Relaxed structures: Fm-3m TiN(100) on R-3m RbErO2(0001)

9 cells of TiN(100) on 8 of RbErO2(0001), with [01-3] along [11-20]; the film is strained by +3.9% and −3.0% in the plane and +0.1% along its normal. The learned potential PET-MAD placed the film on the substrate, for up to three pairs of terminations. DFT then relaxed up to 6 Å on each side of the interface, with the rest of the substrate held and the rest of the film rigid, and the same atoms of each slab alone.

The interface (24 Er, 54 N, 48 O, 24 Rb and 54 Ti atoms), relaxed in r2SCAN+rVV10:
204
Lattice="3.4247 -5.9318 0 11.9866 2.9659 0 0 0 46.08" pbc="T T F"
Rb 5.009 -3.042 6.537
Rb 11.859 -3.042 6.537
Rb 3.297 -0.076 6.537
Rb 10.146 -0.076 6.537
O 6.783 -3.99 8.382
O 5.071 -1.024 8.382
O 11.921 -1.024 8.382
O 10.208 1.942 8.382
O 3.466 -3.927 8.489
O 10.315 -3.927 8.489
O 1.753 -0.961 8.489
O 8.603 -0.961 8.489
Er 6.855 -1.972 9.487
Er 13.704 -1.971 9.487
Er 5.142 0.994 9.487
Er 11.992 0.994 9.487
Er 5.123 -4.949 9.635
Er 3.41 -1.983 9.635
Er 10.26 -1.983 9.635
Er 8.547 0.983 9.635
O 8.524 -2.985 10.718
O 6.811 -0.019 10.718
O 13.661 -0.019 10.718
O 11.948 2.947 10.718
O 5.158 -2.95 10.77
O 12.008 -2.95 10.77
O 3.446 0.016 10.77
O 10.296 0.016 10.77
Rb 3.425 -3.955 12.82
Rb 6.85 -3.955 12.82
Rb 10.274 -3.955 12.82
Rb 1.712 -0.989 12.82
Rb 5.137 -0.989 12.82
Rb 8.562 -0.989 12.82
Rb 11.987 -0.989 12.82
Rb 10.274 1.977 12.82
O 5.137 -4.943 14.923
O 3.425 -1.977 14.923
O 6.849 -1.977 14.923
O 10.274 -1.977 14.923
O 13.699 -1.977 14.923
O 5.137 0.989 14.923
O 8.562 0.989 14.923
O 11.987 0.989 14.923
Er 1.712 -2.966 16.054
Er 5.137 -2.966 16.054
Er 8.562 -2.966 16.054
Er 11.987 -2.966 16.054
Er 0 0 16.054
Er 3.425 0 16.054
Er 6.849 0 16.054
Er 10.274 0 16.054
O 3.425 -3.955 17.184
O 6.85 -3.955 17.184
O 10.274 -3.955 17.184
O 1.712 -0.989 17.184
O 5.137 -0.989 17.184
O 8.562 -0.989 17.184
O 11.987 -0.989 17.184
O 10.274 1.977 17.184
Rb 5.137 -4.943 19.287
Rb 3.425 -1.977 19.287
Rb 6.849 -1.977 19.287
Rb 10.274 -1.977 19.287
Rb 13.699 -1.977 19.287
Rb 5.137 0.989 19.287
Rb 8.562 0.989 19.287
Rb 11.987 0.989 19.287
O 3.457 -5.91 21.411
O 5.109 -2.98 21.358
O 11.959 -2.98 21.356
O 1.746 -2.946 21.411
O 8.595 -2.945 21.411
O 3.398 -0.014 21.356
O 6.882 0.021 21.411
O 10.247 -0.014 21.357
Er 6.858 -3.946 22.457
Er 5.146 -0.981 22.456
Er 11.996 -0.982 22.456
Er 10.282 1.986 22.456
Er 3.41 -3.962 22.602
Er 10.259 -3.962 22.594
Er 1.699 -0.994 22.595
Er 8.549 -0.994 22.602
O 6.801 -2.004 23.572
O 13.648 -2.005 23.575
O 5.088 0.962 23.574
O 11.94 0.963 23.571
O 5.2 -4.906 23.678
O 3.487 -1.937 23.68
O 10.337 -1.938 23.68
O 8.624 1.028 23.677
Rb 5.254 -2.884 25.506
Rb 12.062 -2.906 25.504
Rb 3.531 0.072 25.503
Rb 10.42 0.102 25.506
N 5.325 -4.334 28.832
N 8.364 -4.333 28.848
N 2.09 -1.369 28.849
N 5.13 -1.368 28.83
N 11.221 -1.368 28.827
N 7.989 1.597 28.84
N 11.027 1.598 28.838
N 8.177 -1.369 28.855
N 14.264 -1.368 28.855
Ti 3.698 -2.851 29.031
Ti 6.756 -2.851 29.032
Ti 9.788 -2.851 29.024
Ti 12.843 -2.852 29.038
Ti 0.469 0.115 29.019
Ti 3.515 0.115 29.039
Ti 6.562 0.114 29.019
Ti 9.598 0.115 29.037
Ti 12.653 0.115 29.025
Ti 5.321 -4.334 31.029
Ti 8.369 -4.335 31.033
N 6.75 -2.852 31.003
N 9.793 -2.85 30.999
N 12.838 -2.852 31.006
N 3.705 -2.85 31.003
Ti 2.085 -1.367 31.033
Ti 5.133 -1.368 31.029
Ti 8.176 -1.368 31.035
Ti 11.22 -1.368 31.028
Ti 14.266 -1.369 31.035
N 0.47 0.115 30.997
N 3.515 0.115 31.007
N 6.559 0.114 30.997
N 9.603 0.116 31.006
N 12.648 0.114 31
Ti 7.983 1.599 31.031
Ti 11.033 1.597 31.031
N 5.323 -4.334 33.143
N 8.367 -4.334 33.144
Ti 3.707 -2.853 33.091
Ti 9.795 -2.852 33.09
Ti 12.838 -2.851 33.091
Ti 6.748 -2.85 33.091
N 2.088 -1.368 33.144
N 5.133 -1.368 33.143
N 8.177 -1.368 33.145
N 11.221 -1.368 33.143
N 14.265 -1.368 33.145
Ti 0.471 0.114 33.09
Ti 3.516 0.114 33.091
Ti 6.559 0.115 33.09
Ti 9.604 0.114 33.091
Ti 12.647 0.116 33.09
N 7.986 1.597 33.144
N 11.031 1.598 33.144
Ti 5.322 -4.333 35.247
Ti 8.366 -4.333 35.247
N 3.707 -2.852 35.218
N 6.751 -2.852 35.218
N 9.795 -2.852 35.218
N 12.839 -2.852 35.218
Ti 2.087 -1.367 35.247
Ti 5.132 -1.367 35.247
Ti 8.176 -1.367 35.247
Ti 11.22 -1.367 35.247
Ti 14.264 -1.367 35.247
N 0.472 0.114 35.218
N 3.516 0.114 35.218
N 6.56 0.114 35.218
N 9.605 0.114 35.218
N 12.649 0.114 35.218
Ti 7.986 1.599 35.247
Ti 11.03 1.599 35.247
N 5.324 -4.336 37.348
N 8.368 -4.336 37.348
Ti 3.706 -2.854 37.326
Ti 6.75 -2.854 37.326
Ti 9.794 -2.854 37.326
Ti 12.839 -2.854 37.326
N 2.089 -1.37 37.348
N 5.134 -1.37 37.348
N 8.178 -1.37 37.348
N 11.222 -1.37 37.348
N 14.266 -1.37 37.348
Ti 0.471 0.112 37.326
Ti 3.516 0.112 37.326
Ti 6.56 0.112 37.326
Ti 9.604 0.112 37.326
Ti 12.648 0.112 37.326
N 7.988 1.596 37.348
N 11.032 1.596 37.348
Ti 5.325 -4.337 39.325
Ti 8.37 -4.337 39.325
Ti 2.091 -1.371 39.325
Ti 5.135 -1.371 39.325
Ti 8.179 -1.371 39.325
Ti 11.224 -1.371 39.325
Ti 14.268 -1.371 39.325
Ti 7.989 1.595 39.325
Ti 11.033 1.595 39.325
N 3.708 -2.852 39.507
N 6.752 -2.852 39.507
N 9.797 -2.852 39.507
N 12.841 -2.852 39.507
N 0.474 0.113 39.507
N 3.518 0.113 39.507
N 6.562 0.113 39.507
N 9.606 0.114 39.507
N 12.65 0.114 39.507

The strained slab of Fm-3m TiN(100) alone (54 N and 54 Ti atoms), relaxed in r2SCAN+rVV10:
108
Lattice="3.4247 -5.9318 0 11.9866 2.9659 0 0 0 24" pbc="T T F"
N 5.324 -4.329 6.679
N 8.368 -4.329 6.679
N 2.089 -1.363 6.679
N 5.133 -1.363 6.679
N 8.178 -1.363 6.678
N 11.222 -1.363 6.679
N 14.266 -1.363 6.679
N 7.987 1.603 6.679
N 11.031 1.603 6.678
Ti 3.897 -5.812 6.852
Ti 3.707 -2.846 6.852
Ti 6.751 -2.846 6.852
Ti 9.795 -2.846 6.852
Ti 12.839 -2.846 6.852
Ti 3.516 0.12 6.852
Ti 6.561 0.12 6.852
Ti 9.605 0.12 6.852
Ti 12.65 0.119 6.852
N 3.897 -5.812 8.825
N 3.707 -2.846 8.825
N 6.751 -2.846 8.825
N 9.795 -2.846 8.825
N 12.839 -2.846 8.825
N 3.516 0.12 8.825
N 6.561 0.12 8.825
N 9.605 0.12 8.825
N 12.649 0.12 8.825
Ti 5.324 -4.329 8.858
Ti 8.368 -4.329 8.858
Ti 2.089 -1.363 8.858
Ti 5.134 -1.363 8.858
Ti 8.178 -1.363 8.858
Ti 11.222 -1.363 8.858
Ti 14.266 -1.363 8.858
Ti 7.988 1.603 8.858
Ti 11.032 1.603 8.858
Ti 3.897 -5.812 10.913
Ti 3.707 -2.846 10.913
Ti 6.75 -2.846 10.913
Ti 9.795 -2.846 10.913
Ti 12.839 -2.846 10.913
Ti 3.516 0.12 10.913
Ti 6.561 0.12 10.913
Ti 9.605 0.12 10.913
Ti 12.649 0.12 10.913
N 5.324 -4.329 10.971
N 8.368 -4.329 10.971
N 2.09 -1.363 10.971
N 5.134 -1.363 10.971
N 8.178 -1.363 10.971
N 11.222 -1.363 10.971
N 14.266 -1.363 10.971
N 7.988 1.603 10.971
N 11.032 1.603 10.971
N 3.898 -5.813 13.043
N 3.708 -2.847 13.043
N 6.752 -2.847 13.043
N 9.796 -2.847 13.043
N 12.84 -2.847 13.043
N 3.518 0.119 13.043
N 6.562 0.119 13.043
N 9.606 0.119 13.043
N 12.65 0.119 13.043
Ti 5.323 -4.328 13.072
Ti 8.367 -4.328 13.072
Ti 2.089 -1.362 13.072
Ti 5.133 -1.362 13.072
Ti 8.177 -1.362 13.072
Ti 11.221 -1.362 13.072
Ti 14.265 -1.362 13.072
Ti 7.987 1.604 13.072
Ti 11.031 1.604 13.072
N 5.325 -4.331 15.173
N 8.369 -4.331 15.173
Ti 3.707 -2.849 15.151
Ti 6.751 -2.849 15.151
Ti 9.796 -2.849 15.151
Ti 12.84 -2.849 15.151
N 2.091 -1.365 15.173
N 5.135 -1.365 15.173
N 8.179 -1.365 15.173
N 11.223 -1.365 15.173
N 14.267 -1.365 15.173
Ti 0.473 0.117 15.151
Ti 3.517 0.117 15.151
Ti 6.561 0.117 15.151
Ti 9.605 0.117 15.151
Ti 12.65 0.117 15.151
N 7.989 1.601 15.173
N 11.033 1.601 15.173
Ti 5.327 -4.332 17.15
Ti 8.371 -4.332 17.15
Ti 2.092 -1.366 17.15
Ti 5.136 -1.366 17.15
Ti 8.181 -1.366 17.15
Ti 11.225 -1.366 17.15
Ti 14.269 -1.366 17.15
Ti 7.99 1.6 17.15
Ti 11.035 1.6 17.15
N 3.9 -5.813 17.332
N 3.709 -2.847 17.332
N 6.754 -2.847 17.332
N 9.798 -2.847 17.332
N 12.842 -2.847 17.332
N 3.519 0.119 17.332
N 6.563 0.119 17.332
N 9.607 0.119 17.332
N 12.652 0.119 17.332
